Relaxed structures from a DFT study of gaseous Si(nBu)Cl3; name: butyltrichlorosilane

They can include metastable forms and fragments. An ion may have rearranged or come apart. Learned potentials proposed many of the starting structures.

The neutral form of Si(nBu)Cl3 (4 C, 3 Cl, 9 H and 1 Si atoms, singlet), relaxed in ωB97X-D3(BJ):
17
pbc="F F F"
Si -0.895 2.389 -0.992
C 0.383 -2.302 1.317
C 0.805 -1.265 0.278
C -0.167 -0.087 0.185
C 0.254 0.955 -0.859
H 1.098 -3.138 1.366
H 0.321 -1.854 2.323
H -0.609 -2.722 1.079
H 0.89 -1.743 -0.714
H 1.813 -0.883 0.519
H -1.176 -0.465 -0.057
H -0.253 0.395 1.174
H 1.254 1.361 -0.627
H 0.325 0.5 -1.862
Cl -1.03 3.378 0.784
Cl -2.767 1.775 -1.511
Cl -0.244 3.704 -2.403

The cation of Si(nBu)Cl3 (4 C, 3 Cl, 9 H and 1 Si atoms, charge +1, doublet), relaxed in ωB97X-D3(BJ):
17
pbc="F F F"
Si -1.001 2.45 -0.962
C 0.359 -2.248 1.304
C 0.837 -1.254 0.248
C -0.217 -0.045 0.196
C 0.32 0.856 -0.841
H 1.085 -3.077 1.338
H 0.313 -1.793 2.304
H -0.627 -2.667 1.056
H 0.892 -1.718 -0.748
H 1.829 -0.848 0.495
H -1.196 -0.475 -0.059
H -0.248 0.406 1.197
H 1.239 1.417 -0.607
H 0.271 0.519 -1.888
Cl -0.981 3.286 0.84
Cl -2.74 1.651 -1.493
Cl -0.135 3.541 -2.381

The anion of Si(nBu)Cl3 (4 C, 3 Cl, 9 H and 1 Si atoms, charge -1, doublet), relaxed in ωB97X-D3(BJ):
17
pbc="F F F"
Si -1.096 2.427 -0.852
C 0.398 -2.296 1.318
C 0.765 -1.241 0.274
C -0.22 -0.069 0.226
C 0.135 0.994 -0.815
H 1.121 -3.13 1.334
H 0.368 -1.857 2.33
H -0.6 -2.721 1.116
H 0.816 -1.71 -0.725
H 1.779 -0.852 0.48
H -1.233 -0.458 0.017
H -0.268 0.403 1.224
H 1.131 1.42 -0.607
H 0.156 0.551 -1.825
Cl -0.23 3.521 0.959
Cl -2.683 1.328 -2.077
Cl -0.338 3.691 -2.377
